Relaxed crystal structures

MoSi3 (I4/mmm), relaxed in r2SCAN:
{"group": "I4/mmm", "cell": {"a": 3.334, "c": 22.089}, "sites": [["Mo", "4e", 0, 0, 0.1633], ["Si", "4d", 0, 0.5, 0.25], ["Si", "4e", 0, 0, 0.0506], ["Si", "4e", 0, 0, 0.3934]]}

MoSi3 (I4/mmm), relaxed in r2SCAN:
{"group": "I4/mmm", "cell": {"a": 3.206, "c": 22.427}, "sites": [["Mo", "4e", 0, 0, 0.1631], ["Si", "4e", 0, 0, 0.0503], ["Si", "4e", 0, 0, 0.3976], ["Si", "4e", 0, 0, 0.2798]]}

MoSi3 (P42/mnm), relaxed in r2SCAN:
{"group": "P4_2/mnm", "cell": {"a": 6.284, "c": 6.968}, "sites": [["Mo", "4f", 0.3322, 0.3322, 0], ["Si", "4c", 0, 0.5, 0], ["Si", "8j", 0.1394, 0.1394, 0.2574]]}

MoSi3 (Pmma), relaxed in r2SCAN:
{"group": "Pmma", "cell": {"a": 6.419, "b": 28.754, "c": 6.443}, "sites": [["Mo", "4i", 0, 0, 0.2499], ["Mo", "4k", 0.25, 0.1359, -0.0001], ["Mo", "4k", 0.25, 0.1357, 0.5], ["Mo", "8l", 0.0008, 0.2719, 0.2512], ["Si", "4k", 0.25, 0.0446, 0.0001], ["Si", "4k", 0.25, 0.0447, 0.5], ["Si", "8l", 0.0001, 0.091, 0.25], ["Si", "8l", -0.0002, 0.1803, 0.2515], ["Si", "4k", 0.25, 0.2257, 0.0023], ["Si", "4k", 0.25, 0.2271, 0.5027], ["Si", "4k", 0.25, 0.312, -0.0126], ["Si", "4k", 0.25, 0.3184, 0.4907], ["Si", "8l", 0.045, 0.3627, 0.1962], ["Si", "8l", 0.9335, 0.4339, 0.3331], ["Si", "4j", 0.0663, 0.5, 0.1668]]}

MoSi3 (Pmma), relaxed in r2SCAN:
{"group": "Pmma", "cell": {"a": 6.361, "b": 30.446, "c": 6.417}, "sites": [["Mo", "2e", 0.25, 0, -0.0001], ["Mo", "2e", 0.25, 0, 0.5], ["Mo", "8l", -0.0002, 0.1285, 0.25], ["Mo", "4k", 0.25, 0.2559, 0.0001], ["Mo", "4k", 0.25, 0.2558, 0.5026], ["Si", "8l", 0, 0.0424, 0.2499], ["Si", "4k", 0.25, 0.0865, 0], ["Si", "4k", 0.25, 0.0864, 0.5001], ["Si", "4k", 0.25, 0.1718, -0.0003], ["Si", "4k", 0.25, 0.1716, 0.5005], ["Si", "8l", 0.0016, 0.215, 0.2489], ["Si", "8l", 1.002, 0.3001, 0.2655], ["Si", "8l", 0.065, 0.3736, 0.1694], ["Si", "8l", 0.9348, 0.4366, 0.3319], ["Si", "4j", 0.0645, 0.5, 0.1689]]}

MoSi3 (Pbcm), relaxed in r2SCAN:
{"group": "Pbcm", "cell": {"a": 28.82, "b": 6.4, "c": 6.393}, "sites": [["Mo", "4d", -0.0001, 0.25, 0.25], ["Mo", "8e", 0.1358, 0.5012, 0.0004], ["Mo", "4d", 0.2689, 0.25, 0.25], ["Mo", "4d", 0.2751, 0.7543, 0.25], ["Si", "8e", 0.0447, 0.4997, -0.0001], ["Si", "4d", 0.0911, 0.25, 0.25], ["Si", "4d", 0.0909, 0.7501, 0.25], ["Si", "4d", 0.1807, 0.2499, 0.25], ["Si", "4d", 0.1806, 0.7501, 0.25], ["Si", "8e", 0.2264, 0.501, -0.0005], ["Si", "8e", 0.3154, 0.4865, 0.003], ["Si", "4d", 0.3643, 0.7711, 0.25], ["Si", "8e", 0.3968, 0.4315, 0.0587], ["Si", "8e", 0.4663, 0.581, 0.9341]]}

MoSi3 (P-1), relaxed in r2SCAN:
{"group": "P-1", "cell": {"a": 6.435, "b": 6.418, "c": 30.135, "alpha": 88.21, "beta": 89.88, "gamma": 75.52}, "sites": [["Mo", "2i", 0.3011, 0.7945, 0.0335], ["Mo", "2i", 0.801, 0.7945, 0.0335], ["Mo", "2i", 0.4032, 0.3835, 0.1005], ["Mo", "2i", 0.9031, 0.3836, 0.1005], ["Mo", "2i", 0.5065, -0.0273, 0.1676], ["Mo", "2i", 0.0034, -0.0269, 0.1673], ["Mo", "2i", 0.6055, 0.5627, 0.2348], ["Mo", "2i", 0.1072, 0.5633, 0.2347], ["Mo", "2i", 0.7122, 0.1493, 0.3033], ["Mo", "2i", 0.214, 0.1521, 0.2979], ["Si", "2i", 0.468, 0.1261, 0.0331], ["Si", "2i", 0.9683, 0.1262, 0.0331], ["Si", "2i", 0.6341, 0.4629, 0.0339], ["Si", "2i", 0.1339, 0.4628, 0.0339], ["Si", "2i", 0.5706, 0.7151, 0.1002], ["Si", "2i", 0.0698, 0.7152, 0.1001], ["Si", "2i", 0.7357, 0.052, 0.1009], ["Si", "2i", 0.2362, 0.0515, 0.1012], ["Si", "2i", 0.6723, 0.3049, 0.1671], ["Si", "2i", 0.1727, 0.3048, 0.1673], ["Si", "2i", 0.8385, 0.6414, 0.1683], ["Si", "2i", 0.3377, 0.6408, 0.1676], ["Si", "2i", 0.7767, 0.8896, 0.2373], ["Si", "2i", 0.2705, 0.8964, 0.2329], ["Si", "2i", 0.9404, 0.2254, 0.2349], ["Si", "2i", 0.4476, 0.2273, 0.2356], ["Si", "2i", 0.8729, 0.4778, 0.2975], ["Si", "2i", 0.3779, 0.4786, 0.3011], ["Si", "2i", 0.0695, 0.8192, 0.305], ["Si", "2i", 0.5102, 0.8153, 0.3011], ["Si", "2i", 0.4379, 0.2061, 0.3652], ["Si", "2i", 0.0166, 0.297, 0.3655], ["Si", "2i", 0.9814, 0.6702, 0.3728], ["Si", "2i", 0.6225, 0.8315, 0.3727], ["Si", "2i", 0.9097, 0.187, 0.4341], ["Si", "2i", 0.5336, 0.329, 0.4333], ["Si", "2i", 0.4571, 0.7077, 0.4351], ["Si", "2i", 0.085, 0.8176, 0.4363], ["Si", "2i", 0.4168, 0.1866, 0.499], ["Si", "2i", 0.0418, 0.3118, 0.4984]]}

Si (I4/mmm), no spin, relaxed in r2SCAN:
{"group": "I4/mmm", "cell": {"a": 3.367, "c": 6.164}, "sites": [["Si", "4e", 0, 0, 0.1911]]}

MoSi3 (Pmma), relaxed in r2SCAN:
{"group": "Pmma", "cell": {"a": 6.403, "b": 29.682, "c": 6.427}, "sites": [["Mo", "2e", 0.25, 0, 0.25], ["Mo", "2e", 0.25, 0, 0.75], ["Mo", "4g", 0, 0.1316, 0], ["Mo", "4h", 0, 0.1316, 0.5], ["Mo", "4k", 0.25, 0.2628, 0.2497], ["Mo", "4k", 0.25, 0.262, 0.7494], ["Si", "4g", 0, 0.0434, 0], ["Si", "4h", 0, 0.0434, 0.5], ["Si", "4k", 0.25, 0.0884, 0.2499], ["Si", "4k", 0.25, 0.0883, 0.75], ["Si", "4k", 0.25, 0.1754, 0.2502], ["Si", "4k", 0.25, 0.1754, 0.7497], ["Si", "4g", 0, 0.2195, 0], ["Si", "4h", 0, 0.2196, 0.5], ["Si", "4g", 0, 0.3056, 0], ["Si", "4h", 0, 0.3065, 0.5], ["Si", "8l", 0.0673, 0.3643, 0.2452], ["Si", "8l", 0.9321, 0.4359, 0.3309], ["Si", "4j", 0.0663, 0.5, 0.1674]]}

MoSi3 (P21/m), relaxed in r2SCAN:
{"group": "P2_1/m", "cell": {"a": 6.364, "b": 3.288, "c": 57.513, "beta": 91.59}, "sites": [["Mo", "2e", 0.1335, 0.25, 0.0339], ["Mo", "2e", 0.6335, 0.25, 0.0339], ["Mo", "2e", 0.4005, 0.75, 0.1017], ["Mo", "2e", 0.9005, 0.75, 0.1017], ["Mo", "2e", 0.1674, 0.25, 0.1694], ["Mo", "2e", 0.6674, 0.25, 0.1694], ["Mo", "2e", 0.4345, 0.75, 0.2372], ["Mo", "2e", 0.9343, 0.75, 0.2372], ["Mo", "2e", 0.2012, 0.25, 0.3045], ["Mo", "2e", 0.7012, 0.25, 0.3044], ["Si", "2e", 0.3779, 0.75, 0.0116], ["Si", "2e", 0.8779, 0.75, 0.0116], ["Si", "2e", 0.3891, 0.75, 0.0562], ["Si", "2e", 0.8891, 0.75, 0.0562], ["Si", "2e", 0.1449, 0.25, 0.0794], ["Si", "2e", 0.6449, 0.25, 0.0794], ["Si", "2e", 0.156, 0.25, 0.124], ["Si", "2e", 0.656, 0.25, 0.124], ["Si", "2e", 0.4119, 0.75, 0.1472], ["Si", "2e", 0.9118, 0.75, 0.1472], ["Si", "2e", 0.423, 0.75, 0.1917], ["Si", "2e", 0.9231, 0.75, 0.1917], ["Si", "2e", 0.1789, 0.25, 0.2151], ["Si", "2e", 0.6789, 0.25, 0.215], ["Si", "2e", 0.1901, 0.25, 0.2599], ["Si", "2e", 0.69, 0.25, 0.2598], ["Si", "2e", 0.4449, 0.75, 0.2825], ["Si", "2e", 0.9465, 0.75, 0.2825], ["Si", "2e", 0.4633, 0.75, 0.3267], ["Si", "2e", 0.9503, 0.75, 0.3267], ["Si", "2e", 0.0345, 0.75, 0.3666], ["Si", "2e", 0.3991, 0.75, 0.3666], ["Si", "2e", 0.5411, 0.25, 0.3902], ["Si", "2e", 0.9042, 0.25, 0.3902], ["Si", "2e", 0.0499, 0.25, 0.4278], ["Si", "2e", 0.4143, 0.25, 0.4278], ["Si", "2e", 0.5552, 0.75, 0.4509], ["Si", "2e", 0.9204, 0.75, 0.4509], ["Si", "2e", 0.0646, 0.75, 0.4885], ["Si", "2e", 0.4297, 0.75, 0.4885]]}

MoSi3 (Fddd), relaxed in r2SCAN:
{"group": "Fddd", "origin": 2, "cell": {"a": 8.195, "b": 8.227, "c": 13.893}, "sites": [["Mo", "16g", 0.125, 0.125, 0.2895], ["Si", "16e", 0.2826, 0.125, 0.125], ["Si", "32h", 0.0539, 0.3577, 0.7033]]}
